Relaxed surfaces of Ta8N13 (Pmm2)

Miller indices refer to the conventional cell with roughly a = 10.3 Å, b = 7.7 Å, c = 10.3 Å. A slab's termination, or an adsorbate's site, needn't be the most stable one. Unless it was free, the lattice is the bulk crystal's, which may come from another functional.

A (021) slab (117 N and 72 Ta atoms), relaxed in r2SCAN with the first 63 atoms held:
189
Lattice="10.3135 0 0 0 21.9276 0 0 0 24.4044" pbc="T T F"
N 3.342 1.547 11.075
N 6.972 1.547 11.075
N 3.306 7.028 11.071
N 7.007 7.028 11.071
N 3.342 12.508 11.067
N 6.972 12.508 11.067
N 3.352 17.993 11.071
N 6.961 17.993 11.071
N 0 0.866 11.325
N 0 6.44 11.293
N 0 11.831 11.329
Ta 5.157 0.484 11.48
Ta 5.157 5.979 11.466
Ta 5.157 11.442 11.465
Ta 5.157 16.958 11.461
Ta 1.958 5.362 11.699
Ta 8.355 5.362 11.699
Ta 1.956 10.852 11.697
Ta 8.357 10.852 11.697
Ta 2.027 16.29 11.712
Ta 8.287 16.29 11.712
Ta 1.956 21.815 11.695
Ta 8.357 21.815 11.695
N 3.79 4.545 12.006
N 6.523 4.545 12.006
N 3.805 10.003 12
N 6.508 10.003 12
N 3.815 15.485 12.015
N 6.498 15.485 12.015
N 3.805 20.977 12.027
N 6.508 20.977 12.027
N 1.351 3.636 12.349
N 8.962 3.636 12.349
N 1.356 20.065 12.316
N 8.958 20.065 12.316
N 1.356 9.128 12.385
N 8.958 9.128 12.385
N 1.358 14.585 12.354
N 8.956 14.585 12.354
Ta 3.197 2.797 12.665
Ta 7.116 2.797 12.665
Ta 3.193 8.291 12.664
Ta 7.12 8.291 12.664
Ta 3.202 13.733 12.676
Ta 7.112 13.733 12.676
Ta 3.193 19.252 12.658
Ta 7.12 19.252 12.658
Ta 0 7.673 12.841
Ta 0 2.191 12.893
Ta 0 13.161 12.891
Ta 0 18.672 12.933
N 5.157 1.822 13.033
N 5.157 7.296 13.027
N 5.157 12.765 13.04
N 5.157 18.266 13.042
N 1.814 1.131 13.293
N 8.5 1.131 13.293
N 1.731 6.604 13.337
N 8.582 6.604 13.337
N 1.825 12.094 13.293
N 8.488 12.094 13.293
N 1.731 17.54 13.266
N 8.582 17.54 13.266
N 3.361 0.024 7.433
N 6.952 0.024 7.433
N 3.38 5.492 7.437
N 6.933 5.492 7.437
N 3.357 10.995 7.426
N 6.956 10.995 7.426
N 3.34 16.469 7.47
N 6.974 16.469 7.47
N 0 10.312 7.747
N 0 15.775 7.698
N 0 21.265 7.752
Ta 5.157 4.686 8.015
Ta 5.157 10.165 7.962
Ta 5.157 15.643 7.992
Ta 5.157 21.112 7.965
Ta 1.947 9.656 8.121
Ta 8.366 9.656 8.121
Ta 1.936 20.574 8.132
Ta 8.377 20.574 8.132
Ta 2.117 4.089 8.193
Ta 8.197 4.089 8.193
Ta 1.941 15.105 8.166
Ta 8.373 15.105 8.166
N 3.838 8.594 8.339
N 6.475 8.594 8.339
N 3.837 19.552 8.335
N 6.477 19.552 8.335
N 3.836 14.081 8.37
N 6.478 14.081 8.37
N 3.851 3.125 8.49
N 6.462 3.125 8.49
N 1.377 2.19 8.562
N 8.937 2.19 8.562
N 1.373 7.709 8.614
N 8.941 7.709 8.614
N 1.367 18.669 8.619
N 8.946 18.669 8.619
N 1.366 13.166 8.651
N 8.947 13.166 8.651
Ta 3.169 1.378 8.982
Ta 7.144 1.378 8.982
Ta 3.184 6.954 8.964
Ta 7.129 6.954 8.964
Ta 3.184 12.416 8.962
Ta 7.129 12.416 8.962
Ta 3.166 17.909 8.96
Ta 7.148 17.909 8.96
Ta 0 17.239 9.097
Ta 0 0.847 9.176
Ta 0 11.805 9.207
Ta 0 6.477 9.271
N 5.157 0.344 9.466
N 5.157 5.898 9.46
N 5.157 11.31 9.46
N 5.157 16.811 9.467
N 1.744 5.124 9.69
N 8.57 5.124 9.69
N 1.841 10.631 9.702
N 8.472 10.631 9.702
N 1.729 16.136 9.744
N 8.584 16.136 9.744
N 1.846 21.621 9.689
N 8.467 21.621 9.689
N 3.369 8.466 14.641
N 6.945 8.466 14.641
N 3.291 19.427 14.648
N 7.023 19.427 14.648
N 3.322 2.992 14.66
N 6.992 2.992 14.66
N 3.328 13.964 14.666
N 6.985 13.964 14.666
N 0 2.306 14.906
N 0 13.283 14.904
N 0 18.825 14.884
Ta 5.157 1.813 15.145
Ta 5.157 7.334 15.149
Ta 5.157 18.269 15.139
Ta 5.157 12.803 15.155
Ta 1.972 1.211 15.406
Ta 8.341 1.211 15.406
Ta 2.027 6.615 15.388
Ta 8.287 6.615 15.388
Ta 1.972 12.214 15.401
Ta 8.341 12.214 15.401
Ta 1.96 17.666 15.401
Ta 8.353 17.666 15.401
N 3.792 0.448 15.693
N 6.522 0.448 15.693
N 3.814 5.918 15.729
N 6.499 5.918 15.729
N 3.795 11.418 15.686
N 6.518 11.418 15.686
N 3.783 16.913 15.695
N 6.53 16.913 15.695
N 1.32 5.001 16.029
N 8.994 5.001 16.029
N 1.342 10.544 16.025
N 8.971 10.544 16.025
N 1.317 16.014 16.032
N 8.996 16.014 16.032
N 1.325 21.489 16.049
N 8.989 21.489 16.049
Ta 3.223 3.964 16.243
Ta 7.091 3.964 16.243
Ta 3.214 9.513 16.173
Ta 7.1 9.513 16.173
Ta 3.221 14.982 16.226
Ta 7.093 14.982 16.226
Ta 3.209 20.447 16.208
Ta 7.104 20.447 16.208
Ta 0 8.985 16.272
Ta 0 3.446 16.411
Ta 0 14.449 16.4
Ta 0 19.931 16.424
N 5.157 3.301 16.621
N 5.157 8.841 16.605
N 5.157 14.308 16.614
N 5.157 19.775 16.576
N 1.701 8.078 16.744
N 8.613 8.078 16.744
N 1.812 2.619 16.937
N 8.501 2.619 16.937
N 1.808 13.618 16.924
N 8.506 13.618 16.924
N 1.799 19.078 16.923
N 8.514 19.078 16.923

A (201) slab (117 N and 72 Ta atoms), relaxed in r2SCAN with the first 87 atoms held:
189
Lattice="7.7308 0 0 0 22.9657 0 0 0 29.3604" pbc="T T F"
N 1.894 15.819 12.058
N 5.836 15.819 12.058
N 1.947 11.624 12.271
N 5.783 11.624 12.271
Ta 0 20.14 12.292
Ta 3.865 20.146 12.295
N 0 5.835 12.375
N 3.865 5.801 12.386
N 0 9.035 12.482
N 3.865 9.015 12.472
Ta 1.929 13.539 12.549
Ta 5.801 13.539 12.549
Ta 3.865 16.238 12.523
Ta 0 16.242 12.601
N 1.931 20.759 12.603
N 5.8 20.759 12.603
N 1.896 0.996 12.695
N 5.835 0.996 12.695
Ta 1.941 9.645 12.788
Ta 5.79 9.645 12.788
N 0 18.17 12.822
N 3.865 18.159 12.809
N 3.865 14.042 12.928
N 0 14.021 12.968
N 1.894 3.575 13.572
N 5.836 3.575 13.572
Ta 3.865 4.199 13.631
Ta 0 4.263 13.587
Ta 0 7.233 13.764
Ta 3.865 7.204 13.755
N 1.937 7.813 13.899
N 5.794 7.813 13.899
N 0 20.339 14.435
N 3.865 20.343 14.424
Ta 1.982 1.747 14.59
Ta 5.749 1.747 14.59
N 0 16.207 14.585
N 3.865 16.196 14.552
N 1.947 10.41 14.686
N 5.783 10.41 14.686
N 1.941 13.603 14.778
N 5.79 13.603 14.778
Ta 1.932 20.815 14.821
Ta 5.799 20.815 14.821
N 3.865 2.29 14.863
Ta 3.865 18.131 14.861
Ta 0 18.156 14.878
N 0 5.591 15.003
N 3.865 5.574 15.002
Ta 0 14.199 15.077
Ta 3.865 14.213 15.085
N 1.896 22.744 15.118
N 5.835 22.744 15.118
N 1.937 18.61 15.263
N 5.794 18.61 15.263
N 0 8.179 15.781
N 3.865 8.174 15.791
Ta 1.932 8.774 15.933
Ta 5.799 8.774 15.933
Ta 1.929 11.776 16.057
Ta 5.801 11.776 16.057
N 0 12.4 16.193
N 3.865 12.38 16.234
N 1.894 2.02 16.665
N 5.836 2.02 16.665
Ta 0 6.341 16.9
Ta 3.865 6.347 16.902
N 1.947 20.791 16.878
N 5.783 20.791 16.878
N 0 15.002 16.983
N 3.865 14.968 16.993
Ta 3.865 2.44 17.13
N 0 18.202 17.089
N 3.865 18.182 17.08
Ta 0 2.443 17.209
N 1.931 6.961 17.211
N 5.8 6.961 17.211
Ta 1.929 22.706 17.156
Ta 5.801 22.706 17.156
N 1.896 10.163 17.303
N 5.835 10.163 17.303
N 0 4.371 17.429
N 3.865 4.361 17.416
Ta 1.941 18.812 17.396
Ta 5.79 18.812 17.396
N 3.865 0.244 17.535
N 0 0.222 17.576
N 1.934 6.39 7.402
N 5.797 6.39 7.402
N 1.94 2.523 7.499
N 5.791 2.523 7.499
N 3.865 19.546 7.814
N 0 19.63 7.793
N 1.933 11.389 7.914
N 5.798 11.389 7.914
N 3.865 0.019 7.952
N 0 0.05 7.969
Ta 0 6.87 7.962
Ta 3.865 6.861 7.969
Ta 0 10.784 8.012
Ta 3.865 10.786 8.017
Ta 1.935 4.291 8.124
Ta 5.796 4.291 8.124
N 0 8.886 8.126
N 3.865 8.885 8.145
Ta 1.941 0.723 8.231
Ta 5.79 0.723 8.231
N 0 4.776 8.401
N 3.865 4.777 8.404
N 1.854 17.273 8.955
N 5.877 17.273 8.955
Ta 3.865 18.113 9.025
Ta 0 18.184 8.997
Ta 0 21.117 8.978
Ta 3.865 21.075 8.973
N 1.941 21.629 9.336
N 5.789 21.629 9.336
N 0 6.968 9.921
N 3.865 6.958 9.933
N 0 11.048 9.946
N 3.865 11.072 9.946
N 1.957 1.274 10.095
N 5.774 1.274 10.095
Ta 1.928 11.69 10.136
Ta 5.803 11.69 10.136
Ta 1.963 15.647 10.122
Ta 5.768 15.647 10.122
N 1.936 4.407 10.179
N 5.795 4.407 10.179
N 3.865 15.984 10.289
Ta 0 8.862 10.378
Ta 3.865 8.856 10.363
N 1.867 13.621 10.351
N 5.864 13.621 10.351
N 0 19.435 10.411
N 3.865 19.381 10.406
Ta 0 4.98 10.521
Ta 3.865 4.969 10.544
N 1.935 9.361 10.658
N 5.796 9.361 10.658
N 0 21.99 11.209
N 3.865 21.964 11.21
Ta 1.931 22.483 11.258
Ta 5.799 22.483 11.258
Ta 1.923 2.544 11.522
Ta 5.807 2.544 11.522
N 0 3.219 11.611
N 3.865 3.203 11.655
Ta 0 13.499 18.216
N 1.87 12.628 18.274
N 5.861 12.628 18.274
Ta 3.865 13.4 18.274
N 1.941 17.047 18.577
N 5.79 17.047 18.577
Ta 3.865 16.333 18.699
Ta 0 16.383 18.725
N 0 6.572 19.005
N 3.865 6.593 18.999
Ta 2.058 10.671 19.134
Ta 5.672 10.671 19.134
N 0 2.46 19.296
N 3.865 2.461 19.257
Ta 1.923 7.083 19.283
Ta 5.808 7.083 19.283
N 1.947 19.729 19.251
N 5.784 19.729 19.251
N 1.936 22.959 19.284
N 5.795 22.959 19.284
Ta 0 4.471 19.433
Ta 3.865 4.459 19.423
Ta 3.865 0.435 19.537
N 3.865 11.108 19.455
Ta 0 0.423 19.56
N 0 14.717 19.626
N 3.865 14.665 19.626
N 1.83 8.852 19.884
N 5.901 8.852 19.884
N 1.938 4.961 19.982
N 5.792 4.961 19.982
N 0 17.536 20.461
N 3.865 17.504 20.462
Ta 1.943 18.185 20.515
Ta 5.788 18.185 20.515
Ta 1.939 21.04 20.696
Ta 5.792 21.04 20.696
N 0 21.861 20.856
N 3.865 21.881 20.854
N 1.944 19.584 21.84
N 5.787 19.584 21.84

A (102) slab (117 N and 72 Ta atoms), relaxed in r2SCAN with the first 71 atoms held:
189
Lattice="7.7308 0 0 0 23.0377 0 0 0 28.9295" pbc="T T F"
N 1.896 1.288 12.048
N 5.835 1.288 12.048
N 3.865 12.809 12.043
N 0 12.81 12.06
N 0 10.181 12.293
N 3.865 10.192 12.26
N 1.947 21.707 12.285
N 5.783 21.707 12.285
Ta 1.982 3.179 12.807
Ta 5.749 3.179 12.807
Ta 0 14.704 12.818
Ta 3.865 14.706 12.824
N 0 16.845 13.026
N 3.865 16.835 13.031
N 1.894 5.253 13.089
N 5.836 5.253 13.089
N 3.865 3.45 13.352
N 1.931 15.012 13.439
N 5.8 15.012 13.439
Ta 3.865 5.716 13.511
Ta 0 5.795 13.515
N 3.865 7.746 13.476
N 0 7.779 13.488
Ta 1.932 17.229 13.504
Ta 5.799 17.229 13.504
N 1.947 19.287 13.488
N 5.783 19.287 13.488
Ta 1.929 0.035 13.656
Ta 5.801 0.035 13.656
Ta 0 11.565 13.697
Ta 3.865 11.555 13.668
N 0 0.168 14.281
N 3.865 0.21 14.261
N 1.937 11.697 14.277
N 5.794 11.697 14.277
N 1.894 2.153 14.631
N 5.836 2.153 14.631
N 3.865 13.587 14.646
N 0 13.577 14.652
Ta 1.932 13.727 15.247
Ta 5.799 13.727 15.247
Ta 0 2.165 15.32
Ta 3.865 2.21 15.255
N 0 6.007 15.444
N 3.865 5.994 15.433
Ta 3.865 8.047 15.413
Ta 0 8.064 15.438
N 1.896 17.519 15.434
N 5.835 17.519 15.434
Ta 1.929 19.557 15.405
Ta 5.801 19.557 15.405
N 0 10.275 15.493
N 3.865 10.265 15.474
N 1.941 21.786 15.478
N 5.79 21.786 15.478
N 1.937 8.447 15.894
N 5.794 8.447 15.894
N 3.865 19.934 15.91
N 0 19.975 15.888
Ta 1.941 10.579 16.105
Ta 5.79 10.579 16.105
Ta 0 22.083 16.075
Ta 3.865 22.09 16.09
N 3.865 3.575 16.636
N 1.896 15.091 16.641
N 5.835 15.091 16.641
N 0 3.575 16.653
N 0 0.947 16.886
N 3.865 0.958 16.853
N 1.947 12.473 16.878
N 5.783 12.473 16.878
N 1.856 10.763 7.603
N 5.875 10.763 7.603
N 0 22.285 7.589
N 3.865 22.291 7.593
N 0 3.009 8.25
N 3.865 3.012 8.27
N 1.863 14.491 8.356
N 5.868 14.491 8.356
Ta 0 0.95 8.479
Ta 3.865 0.955 8.485
Ta 1.961 12.455 8.489
Ta 5.77 12.455 8.489
Ta 1.927 3.501 8.892
Ta 5.804 3.501 8.892
N 1.94 5.414 8.869
N 5.79 5.414 8.869
N 3.865 12.693 8.872
Ta 3.865 15.01 8.925
Ta 0 15.087 8.941
N 3.865 16.908 8.856
N 0 16.976 8.892
N 1.93 1.217 9.018
N 5.8 1.217 9.018
Ta 0 21.089 9.05
Ta 1.92 9.592 9.098
Ta 5.811 9.592 9.098
Ta 3.865 21.094 9.055
N 3.865 9.333 9.541
N 0 9.297 9.593
N 1.931 20.866 9.571
N 5.799 20.866 9.571
N 1.909 11.299 10.156
N 5.821 11.299 10.156
N 0 22.752 10.158
N 3.865 22.76 10.164
Ta 1.931 5.761 10.708
Ta 5.8 5.761 10.708
Ta 3.865 11.439 10.727
Ta 3.865 17.295 10.712
Ta 1.928 22.954 10.738
Ta 5.802 22.954 10.738
N 1.901 3.684 10.832
N 5.83 3.684 10.832
Ta 0 11.405 10.784
N 3.865 15.201 10.828
Ta 0 17.318 10.754
N 1.941 7.993 10.888
N 5.789 7.993 10.888
N 0 15.227 10.858
N 0 19.532 10.902
N 3.865 19.522 10.862
N 3.865 6.126 11.298
N 0 6.163 11.273
N 1.942 17.684 11.282
N 5.788 17.684 11.282
Ta 0 8.213 11.464
Ta 3.865 8.22 11.478
Ta 1.939 19.746 11.485
Ta 5.791 19.746 11.485
Ta 0 5.551 17.441
Ta 3.865 5.553 17.443
Ta 1.988 17.045 17.413
Ta 5.743 17.045 17.413
N 0 7.615 17.648
N 3.865 7.605 17.645
N 1.895 19.053 17.71
N 5.836 19.053 17.71
N 3.865 17.232 17.927
N 1.932 5.76 18.052
N 5.799 5.76 18.052
N 1.941 10.083 18.086
N 5.79 10.083 18.086
N 0 21.616 18.09
N 3.865 21.581 18.081
Ta 0 2.347 18.203
Ta 3.865 2.333 18.172
Ta 1.936 8.002 18.209
Ta 5.795 8.002 18.209
Ta 1.921 13.836 18.17
Ta 5.81 13.836 18.17
Ta 3.865 19.532 18.198
Ta 0 19.603 18.201
N 3.865 14.081 18.743
N 1.938 2.52 18.763
N 5.793 2.52 18.763
N 0 14.055 18.785
N 3.865 4.415 19.346
N 1.894 16.026 19.339
N 5.837 16.026 19.339
N 0 4.402 19.353
Ta 3.865 15.748 19.839
N 0 1.019 19.914
N 3.865 1.007 19.891
Ta 1.937 4.19 19.864
Ta 5.794 4.19 19.864
N 1.936 12.568 19.912
N 5.794 12.568 19.912
Ta 0 15.705 19.93
Ta 1.94 10.266 20.02
Ta 5.791 10.266 20.02
N 3.865 19.854 20.043
Ta 0 21.802 20.047
Ta 3.865 21.778 20.03
N 1.941 8.359 20.058
N 5.79 8.359 20.058
N 0 19.886 20.055
Ta 1.94 1.292 20.44
Ta 5.791 1.292 20.44
Ta 0 12.802 20.446
Ta 3.865 12.843 20.429
N 0 10.76 20.649
N 3.865 10.784 20.652
N 1.939 22.265 20.672
N 5.792 22.265 20.672
N 1.944 2.992 21.329
N 5.787 2.992 21.329
N 3.865 14.572 21.301
N 0 14.505 21.365

A (101) slab (78 N and 48 Ta atoms), relaxed in r2SCAN with the first 57 atoms held:
126
Lattice="7.7308 0 0 0 14.5476 0 0 0 29.742" pbc="T T F"
Ta 1.932 8.501 11.654
Ta 5.799 8.501 11.654
N 0 2.302 11.863
N 3.865 2.267 11.862
N 1.894 14.327 12.282
N 5.836 14.327 12.282
Ta 0 0.428 12.515
Ta 3.865 0.352 12.536
N 1.896 10.236 12.546
N 5.835 10.236 12.546
Ta 1.982 12.27 12.669
Ta 5.749 12.27 12.669
N 0 5.304 12.978
N 3.865 5.288 12.962
N 3.865 12.699 13.1
Ta 1.941 5.785 13.462
Ta 5.79 5.785 13.462
Ta 0 3.188 13.623
Ta 3.865 3.164 13.605
N 1.947 7.826 13.597
N 5.783 7.826 13.597
N 1.937 3.696 13.935
N 5.794 3.696 13.935
N 0 1.239 14.278
N 3.865 1.223 14.272
Ta 1.929 9.555 14.468
Ta 5.801 9.555 14.468
N 1.894 11.873 14.724
N 5.836 11.873 14.724
N 0 9.879 15.018
N 3.865 9.912 14.987
Ta 3.865 12.123 15.298
Ta 0 12.102 15.373
N 1.947 5.91 15.504
N 5.783 5.91 15.504
N 0 3.447 15.836
N 3.865 3.439 15.843
Ta 1.932 3.963 16.168
Ta 5.799 3.963 16.168
N 0 13.861 16.193
N 3.865 13.855 16.177
Ta 0 1.35 16.315
Ta 3.865 1.354 16.319
N 1.941 8.909 16.602
N 5.79 8.909 16.602
N 1.931 1.838 16.806
N 5.8 1.838 16.806
Ta 0 9.38 17.075
Ta 3.865 9.391 17.087
Ta 1.929 6.771 17.237
Ta 5.801 6.771 17.237
N 0 11.44 17.244
N 3.865 11.44 17.209
N 0 7.32 17.563
N 3.865 7.288 17.596
N 1.896 4.847 17.908
N 5.835 4.847 17.908
N 1.933 4.928 7.322
N 5.797 4.928 7.322
Ta 0 5.113 7.881
Ta 3.865 5.108 7.884
N 1.942 13.132 8.229
N 5.789 13.132 8.229
N 0 10.634 8.48
N 3.865 10.639 8.501
N 0 6.832 8.792
N 3.865 6.828 8.799
Ta 1.926 11.348 8.888
Ta 5.805 11.348 8.888
Ta 0 8.729 9.272
Ta 3.865 8.732 9.276
N 1.936 1.762 9.424
N 5.794 1.762 9.424
N 0 4.263 9.669
N 3.865 4.255 9.674
N 1.931 9.157 9.67
N 5.8 9.157 9.67
Ta 1.927 14.109 9.825
Ta 5.804 14.109 9.825
Ta 0 2.136 9.924
Ta 3.865 2.122 9.935
N 0 0.088 10.274
N 3.865 0.055 10.313
N 1.894 12.158 10.642
N 5.836 12.158 10.642
Ta 0 5.889 10.798
Ta 3.865 5.885 10.793
N 0 8.095 11.19
N 3.865 8.107 11.193
N 1.933 6.218 11.342
N 5.797 6.218 11.342
Ta 0 13.198 18.092
Ta 3.865 13.177 18.071
N 0 0.924 18.446
N 3.865 0.935 18.438
N 1.937 13.588 18.564
N 5.794 13.588 18.564
Ta 1.928 1.234 18.977
Ta 5.803 1.234 18.977
N 0 9.549 19.126
N 3.865 9.505 19.128
N 1.888 6.975 19.602
N 5.843 6.975 19.602
Ta 2.029 4.936 19.802
Ta 5.702 4.936 19.802
Ta 3.865 7.583 19.93
Ta 0 7.67 19.91
N 1.878 2.879 20.122
N 5.853 2.879 20.122
N 0 12.53 20.102
N 3.865 12.506 20.078
N 3.865 5.287 20.284
Ta 1.941 12.948 20.481
Ta 5.79 12.948 20.481
Ta 3.865 10.338 20.881
Ta 0 10.377 20.89
N 1.946 0.299 20.97
N 5.785 0.299 20.97
N 1.941 11.053 21.289
N 5.79 11.053 21.289
N 3.865 8.545 21.535
N 0 8.593 21.541
Ta 1.924 2.007 21.903
Ta 5.807 2.007 21.903
N 3.865 2.2 22.446
N 0 2.16 22.483

A (100) slab (39 N and 24 Ta atoms), relaxed in r2SCAN with the first 24 atoms held:
63
Lattice="7.7308 0 0 0 10.2598 0 0 0 25.2135" pbc="T T F"
N 1.937 1.989 10.792
N 5.794 1.989 10.792
N 0 7.117 10.802
N 3.865 7.118 10.756
N 3.865 9.771 11.24
N 1.947 4.662 11.255
N 5.783 4.662 11.255
N 0 9.797 11.265
N 0 2.444 12.607
N 3.865 2.422 12.607
Ta 1.941 3.126 12.607
Ta 5.79 3.126 12.607
N 1.941 7.557 12.607
N 5.79 7.557 12.607
Ta 0 8.223 12.607
Ta 3.865 8.24 12.607
N 0 9.797 13.948
N 1.947 4.662 13.958
N 5.783 4.662 13.958
N 3.865 9.771 13.973
N 1.937 1.989 14.422
N 5.794 1.989 14.422
N 0 7.117 14.411
N 3.865 7.118 14.457
N 1.932 2.425 7.332
N 5.799 2.425 7.332
Ta 0 2.038 7.734
Ta 3.865 2.036 7.73
N 0 0.47 8.795
N 3.865 0.466 8.789
N 1.922 5.545 8.761
N 5.808 5.545 8.761
N 1.926 8.373 9.241
N 5.804 8.373 9.241
N 0 3.171 9.271
N 3.865 3.167 9.266
Ta 1.934 3.825 9.453
Ta 5.797 3.825 9.453
Ta 0 8.898 9.535
Ta 3.865 8.88 9.514
Ta 1.931 6.548 10.369
Ta 5.799 6.548 10.369
Ta 0 1.412 10.78
Ta 3.865 1.4 10.771
Ta 1.935 6.548 14.436
Ta 5.795 6.548 14.436
Ta 0 1.431 14.82
Ta 3.865 1.406 14.828
Ta 1.935 3.733 15.675
Ta 5.796 3.733 15.675
Ta 0 8.976 15.724
Ta 3.865 8.95 15.772
N 0 3.246 15.958
N 3.865 3.245 15.975
N 1.919 8.287 16.01
N 5.812 8.287 16.01
N 0 0.427 16.435
N 3.865 0.417 16.449
N 1.912 5.572 16.457
N 5.819 5.572 16.457
Ta 1.996 7.1 17.504
Ta 5.735 7.1 17.504
N 3.865 7.47 17.911
